Relaxed structures: amorphous Mg55Al35Ti10 oxide

A learned potential made each cell by melting and quenching, and set its density. DFT then relaxed only the atoms.

A cell of the glass (Al12Mg19O45Ti4), relaxed in r2SCAN:
80
Lattice="9.7227 0 0 0 9.7227 0 0 0 9.7227" pbc="T T T"
Mg 8.997 7.741 0.219
O 1.226 8.423 0.168
Al 5.19 2.411 0.415
O 7.262 8.742 0.444
O 2.75 5.806 0.466
O 5.58 5.991 1.001
Al 2.287 2.823 1.296
O 4.016 3.491 1.292
O 0.294 6.267 1.251
O 3.72 8.451 1.253
Al 4.071 5.281 1.523
O 2.536 1.09 1.57
O 5.815 1.288 1.649
Ti 1.851 7.404 1.555
O 8.122 3.862 1.689
Al 7.086 9.697 1.907
Mg 7.017 5.422 2.172
Ti 4.279 0.121 2.333
O 8.551 0.697 2.497
O 1.325 3.476 2.591
Mg 0.827 0.519 2.709
Mg 9.677 4.909 2.81
O 3.429 6.145 2.943
O 1.129 8.237 2.956
O 5.93 8.822 2.97
Mg 7.881 2.45 3.14
O 8.289 6.177 3.484
O 6 5.066 3.847
O 3.713 0.206 3.924
Mg 5.196 7.006 3.949
O 6.518 1.914 4.487
O 8.754 3.663 4.537
Mg 9.701 7.336 4.47
O 1.04 1.165 4.585
Mg 1.029 3.17 4.601
Al 2.775 5.777 4.559
O 1.058 5.583 4.661
Al 7.592 5.076 4.834
Mg 5.299 3.452 4.893
Mg 6.339 9.712 4.876
O 3.31 4.131 5.065
O 8.289 8.979 5.272
O 3.754 6.835 5.524
O 6.088 7.838 5.534
Mg 2.617 9.715 5.486
Al 9.707 0.246 5.68
O 1.061 8.555 5.858
Mg 7.565 2.383 6.137
O 8.454 6.224 6.055
O 6.7 4.183 6.217
O 4.307 2.362 6.543
O 4.242 9.411 6.527
Al 4.717 7.71 6.741
Ti 7.638 7.705 6.655
O 9.166 1.437 6.849
O 1.282 3.354 6.777
Ti 3.124 3.643 6.823
Mg 0.148 5.094 6.841
O 6.616 0.781 7.171
Al 4.922 0.981 7.44
O 6.224 7.001 7.837
Mg 1.123 8.298 7.784
O 4.045 4.867 7.852
O 1.405 6.178 7.912
O 1.701 0.591 7.974
Mg 6.186 4.9 7.96
O 8.803 8.327 8.011
Al 0.688 2.048 8.159
Mg 8.045 0.437 8.432
O 3.825 7.695 8.36
Al 3.042 6.172 8.495
O 8.836 4.612 8.622
O 4.417 1.206 9.101
O 8.971 1.893 9.333
O 6.389 3.337 9.264
O 1.642 3.15 9.392
Mg 2.785 0.056 9.523
Mg 0.841 5.003 9.543
Al 8.129 3.391 9.695
Mg 5.494 7.681 9.704

A cell of the glass (Al12Mg19O43Ti3), relaxed in r2SCAN:
77
Lattice="9.591 0 0 0 9.591 0 0 0 9.591" pbc="T T T"
Mg 2.267 7.808 0.028
Mg 8.768 7.766 0.135
O 2.209 4.937 0.428
Ti 5.771 8.915 0.396
Mg 5.261 5.158 0.518
O 3.69 9.065 0.84
O 9.408 3.197 0.897
O 6.506 3.706 1.064
O 8.505 5.818 1.227
O 5.404 7.138 1.222
O 5.896 1.047 1.293
O 0.977 0.925 1.39
O 0.926 7.622 1.417
O 7.566 8.833 1.432
Al 8.074 4.134 1.623
Al 2.721 0.721 1.728
O 3.191 2.419 1.844
Al 2.713 4.151 1.919
Mg 5.127 2.757 2.179
O 4.355 4.696 2.338
Mg 7.113 7.169 2.524
Mg 0.015 9.064 2.472
Mg 0.455 6.147 2.728
Al 6.872 0.609 2.763
Mg 4.138 8.096 2.786
Mg 0.385 2.543 2.982
O 2.782 9.457 3.248
O 8.534 0.959 3.322
O 8.576 3.934 3.289
O 1.667 4.439 3.278
O 5.976 8.77 3.523
O 8.851 7.553 3.581
O 5.931 1.924 3.67
O 6.607 5.662 3.762
Al 4.913 5.302 3.905
O 3.934 6.701 4.351
Al 7.788 4.665 4.639
O 1.174 1.971 4.831
Mg 2.755 0.723 4.922
O 4.848 4.058 5.132
Mg 8.843 1.236 5.226
Mg 2.534 3.49 5.185
Al 5.681 2.344 5.341
Al 8.559 7.5 5.281
Al 5.852 8.959 5.265
O 8.807 5.764 5.584
O 7.401 3.317 5.778
O 4.142 8.919 5.761
O 6.655 0.803 5.902
O 1.533 7.314 5.923
O 6.841 7.624 5.926
O 3.954 1.916 6.012
Ti 3.341 7.281 6.077
O 9.131 8.982 6.151
O 2.609 4.745 6.72
Mg 0.804 5.591 6.753
Mg 4.659 4.624 7.051
O 4.629 6.621 7.317
Al 0.761 8.436 7.385
Al 7.949 3.761 7.468
Al 6.407 6.801 7.453
Mg 7.477 0.228 7.687
Mg 3.668 0.692 7.668
O 6.763 5.104 7.747
O 2.464 8.712 7.816
O 0.005 4.171 7.852
O 7.812 2.175 8.309
O 0.426 6.927 8.335
O 5.466 0.433 8.48
Mg 2.589 3.732 8.476
O 1.867 1.905 8.554
O 6.996 7.958 8.635
O 9.405 9.556 8.649
O 4.557 3.658 8.76
Mg 6.021 2.305 9.243
Ti 0.294 1.678 9.341
Mg 0.323 5.198 9.489

A cell of the glass (Al12Mg19O45Ti4), relaxed in r2SCAN:
80
Lattice="9.7227 0 0 0 9.7227 0 0 0 9.7227" pbc="T T T"
Mg 2.166 3.061 0.144
O 1.316 5.286 0.34
Mg 5.194 1.582 0.406
O 5.097 5.98 0.411
O 5.931 3.391 0.546
Ti 2.28 9.308 0.501
O 7.529 0.61 0.697
O 3.086 1.323 0.684
O 5.872 8.501 0.67
Mg 7.14 6.314 0.865
Al 9.056 1.485 1.048
Mg 3.047 5.882 1.227
O 8.628 7.502 1.237
O 3.164 7.905 1.2
O 0.514 0.188 1.584
Mg 0.513 4.172 2.032
Al 6.425 9.418 2.128
O 2.382 3.59 2.153
O 8.777 2.703 2.346
Mg 6.92 3.525 2.304
Al 9.305 8.576 2.423
O 5.295 1.071 2.472
Mg 3.169 1.767 2.63
O 7.03 5.532 2.697
O 3.873 5.734 3.132
O 7.912 9.558 3.235
Al 5.564 6.227 3.43
O 5.693 8.003 3.366
O 0.22 7.53 3.677
O 2.519 0.314 3.895
Ti 2.868 4.433 4.048
Mg 8.433 1.705 4.128
O 0.975 4.762 4.164
Mg 8.459 6.314 4.23
O 3.609 2.799 4.324
O 6.855 2.999 4.268
Mg 3.999 8.785 4.282
Mg 5.297 1.82 4.469
Mg 6.85 8.89 4.862
O 0.403 2.255 5.071
O 5.787 5.688 5.11
O 5.254 0.099 5.329
Mg 1.296 7.423 5.301
Ti 1.709 0.943 5.411
O 8.4 4.809 5.533
Al 0.242 3.959 5.622
O 7.99 7.584 5.756
Ti 6.668 4.175 5.883
O 3.094 4.86 5.879
O 3.204 7.952 5.988
O 7.859 0.593 6.079
O 0.729 9.257 6.101
O 5.548 2.642 6.36
Mg 4.443 6.312 6.61
O 2.899 1.323 6.666
Mg 3.676 3.122 6.727
Al 8.823 8.895 6.658
Al 6.862 1.676 7.088
Mg 4.496 9.63 7.096
O 0.985 6.799 7.165
O 0.676 3.979 7.318
O 7.816 3.088 7.418
O 5.87 5.052 7.522
Mg 7.321 6.643 7.49
Al 2.291 7.929 7.716
Mg 2.019 5.235 7.972
O 5.763 7.85 7.955
O 5.974 0.803 8.317
O 3.373 6.598 8.337
O 8.308 8.435 8.267
Al 9.027 3.867 8.465
O 3.569 3.79 8.636
O 3.511 9.057 8.659
O 8.293 5.469 8.964
O 1.171 8.539 9.035
Al 5.168 4.497 9.113
Al 6.891 9.142 9.057
Mg 9.699 6.946 9.331
Al 4.557 7.609 9.362
O 0.057 2.693 9.654

A cell of the glass (Al12Mg19O43Ti3), relaxed in r2SCAN:
77
Lattice="9.591 0 0 0 9.591 0 0 0 9.591" pbc="T T T"
O 6.947 5.095 0.201
O 7.358 7.882 0.177
Mg 1.719 0.479 0.274
O 9.409 4.029 0.26
Mg 3.726 4.85 0.31
Al 0.809 5.747 0.299
Ti 3.471 7.892 0.505
Mg 7.529 3.285 0.591
Ti 5.798 0.306 0.777
O 9.411 0.401 0.8
Al 6.181 6.607 0.821
O 2.354 2.331 0.851
O 2.403 6.352 1.027
O 5.134 8.205 1.483
O 2.573 8.987 1.63
Mg 8.755 8.193 1.663
O 5.042 1.619 1.758
O 9.526 6.367 1.823
Al 3.553 2.519 2.148
O 4.141 4.214 2.197
O 7.198 0.041 2.334
Al 8.759 1.008 2.345
O 8.172 2.689 2.504
O 6.225 6.222 2.578
Mg 8.669 4.847 2.923
Mg 1.69 6.438 2.863
Mg 5.851 8.185 3.282
O 0.064 9.476 3.385
Mg 6.284 1.514 3.506
O 2.665 1.878 3.533
Mg 2.184 9.441 3.524
Ti 5.433 4.797 3.676
O 0.946 4.863 3.902
O 2.629 7.597 4.063
O 4.881 0.156 4.155
O 5.389 3.084 4.271
Mg 1.329 3.005 4.449
O 7.419 5.02 4.529
O 4.562 5.674 4.949
O 6.873 8.063 5.001
Mg 3.983 1.858 5.088
Mg 8.705 9.47 5.227
O 7.109 1.081 5.365
Al 3.512 7.011 5.421
O 0.096 1.755 5.456
Al 0.739 5.583 5.534
Al 7.623 6.54 5.476
O 9.354 7.039 5.489
Al 5.762 9.421 5.656
Mg 8.043 2.968 5.814
O 2.526 2.856 6.083
O 2.167 0.049 6.397
O 0 4.315 6.423
O 2.231 6.175 6.374
O 4.498 8.094 6.414
Al 1.384 1.606 6.616
O 4.789 0.994 6.735
Mg 2.937 4.416 7.17
O 7.27 6.352 7.222
Mg 1.076 7.884 7.181
O 8.808 8.938 7.409
Al 3.671 9.302 7.441
O 7.201 3.468 7.53
Mg 5.664 2.317 7.884
Mg 8.582 4.787 8.008
Mg 5.923 5.124 8.075
O 4.478 3.858 8.239
Al 8.135 7.528 8.236
O 0.861 1.772 8.305
O 0.027 6.598 8.548
Mg 8.643 0.849 8.629
O 2.404 8.492 8.6
O 1.983 4.628 8.879
O 4.533 9.553 9.066
O 4.739 6.455 9.338
O 6.923 1.477 9.352
Al 1.253 3.134 9.369

A cell of the glass (Al12Mg19O45Ti4), relaxed in r2SCAN:
80
Lattice="9.7227 0 0 0 9.7227 0 0 0 9.7227" pbc="T T T"
O 6.686 0.512 0.045
O 5.954 7.688 0.094
O 8.844 8.085 0.158
O 2.003 8.854 0.194
O 2.646 3.565 0.41
O 8.476 5.539 0.552
O 5.651 3.174 0.82
O 2.518 6.19 0.835
Al 7.48 7.027 0.884
Ti 7.181 2.121 1.011
Mg 4.027 2.009 1.247
Ti 4.431 6.506 1.215
Al 5.831 9.117 1.297
Mg 0.817 2.225 1.491
O 6.181 5.989 1.937
O 4.283 8.247 1.904
Mg 2.217 4.687 2.018
Mg 9.02 9.11 1.955
O 8.77 1.36 2.113
Al 8.71 4.822 2.172
O 7.219 8.391 2.173
Mg 2.389 8.957 2.185
O 5.531 0.927 2.265
O 2.443 1.432 2.436
O 0.483 3.958 2.375
O 7.561 3.478 2.587
O 3.937 5.227 2.74
Mg 5.712 4.253 2.799
O 0.739 8.069 2.78
O 8.532 6.197 3.221
Mg 6.671 7.079 3.506
Al 8.487 2.345 3.782
Al 5.709 0.689 4.022
Al 9.692 7.185 4.127
Ti 2.323 1.603 4.297
O 7.231 1.334 4.536
O 0.374 1.891 4.591
O 5.755 8.741 4.648
Mg 3.664 5.203 4.731
O 2.171 9.543 4.691
O 4.255 1.332 4.778
O 2.572 3.467 4.921
O 5.422 4.238 4.929
O 8.812 8.452 5.087
O 8.208 3.687 5.218
O 0.798 6.097 5.288
O 6.869 6.542 5.376
Mg 3.82 8.717 5.544
Mg 0.574 3.934 5.567
Al 7.167 8.241 5.72
Al 6.901 4.839 5.755
Mg 0.437 0.093 5.886
O 3.406 6.774 5.878
Mg 4.279 2.853 6.073
Mg 7.464 2.075 6.332
Al 1.782 6.798 6.607
O 2.173 1.342 7.158
O 1.318 8.45 7.159
O 8.809 0.907 7.305
O 5.779 2.221 7.265
O 6.705 8.644 7.331
O 0.13 3.645 7.484
O 6.862 4.895 7.537
O 4.05 8.813 7.594
O 3.486 3.761 7.786
Mg 5.334 7.219 7.973
Mg 5.359 0.544 8.148
O 1.607 5.986 8.167
Al 9.565 2.147 8.272
Ti 2.46 9.511 8.288
Mg 5.466 3.848 8.519
Mg 8.524 4.649 8.527
Al 2.591 2.417 8.614
Mg 8.056 9.259 8.558
Al 2.873 5.057 9.002
O 4.544 5.722 9.141
O 3.77 1.181 9.23
O 1.061 1.658 9.381
O 8.235 2.761 9.41
Mg 0.955 7.211 9.705

A cell of the glass (Al12Mg19O43Ti3), relaxed in r2SCAN:
77
Lattice="9.591 0 0 0 9.591 0 0 0 9.591" pbc="T T T"
O 4.271 2.451 0
Ti 9.516 0.221 0.143
Ti 9.302 6.304 0.285
Al 4.899 7.017 0.41
O 3.195 7.362 0.888
O 9.52 1.722 1.082
Al 4.485 3.894 1.082
O 8.616 8.583 1.279
Mg 2.766 9.255 1.566
O 6.285 1.144 1.735
Mg 7.694 2.821 1.658
O 8.316 5.102 1.732
O 5.801 7.166 1.881
Mg 6.799 8.848 1.941
O 3.188 4.827 2.007
O 0.787 6.531 2.061
Al 2.531 6.453 2.244
O 5.75 3.733 2.296
Mg 6.571 5.502 2.527
O 3.255 2.272 2.667
Al 4.875 1.475 2.865
Mg 0.83 1.73 2.93
O 4.232 9.404 2.864
Mg 9.489 8.203 3.004
O 1.385 9.427 2.993
Al 9.35 5.358 3.156
Al 2.713 3.779 3.332
O 0.951 4.026 3.383
O 8.6 2.173 3.531
Mg 4.927 7.771 3.756
O 7.274 8.689 3.85
O 2.936 6.985 3.896
O 9.027 6.762 4.237
O 6.031 6.2 4.343
Mg 7.405 0.944 4.392
O 8.04 4.473 4.359
O 5.57 1.768 4.524
Mg 2.603 8.97 4.543
O 3.469 4.155 4.905
Al 7.436 7.212 4.893
Mg 5.654 4.354 4.985
O 1.337 2.049 5.067
Ti 9.144 3.317 5.072
Mg 2.42 5.926 5.565
O 4.461 8.892 5.572
Al 4.898 0.953 5.979
O 8.495 1.315 5.986
O 1.032 4.416 5.97
Al 2.441 3.159 6.058
O 1.389 9.007 6.147
Al 0.624 0.937 6.282
O 6.988 7.588 6.5
O 3.509 1.797 6.641
O 5.777 4.51 6.928
O 8.352 3.598 7.003
Mg 5.029 7.576 6.97
O 3.09 6.803 7.245
O 5.992 1.48 7.287
Al 7.769 1.903 7.572
O 0.721 1.842 7.806
Mg 4.673 3.182 7.762
O 2.697 3.771 7.784
Mg 0.575 3.878 7.851
Mg 1.818 8.22 7.882
Al 7.138 4.502 8.03
Mg 7.594 7.986 8.242
O 7.977 0.44 8.649
Mg 2.543 1.81 8.63
Mg 2.87 5.493 8.68
O 0.081 7.789 8.745
O 7.77 5.938 8.828
O 5.561 8.167 8.856
O 7.124 3.005 9.086
O 0.94 5.217 9.221
O 1.911 0.086 9.42
Mg 5.965 1.248 9.366
O 4.703 5.278 9.526
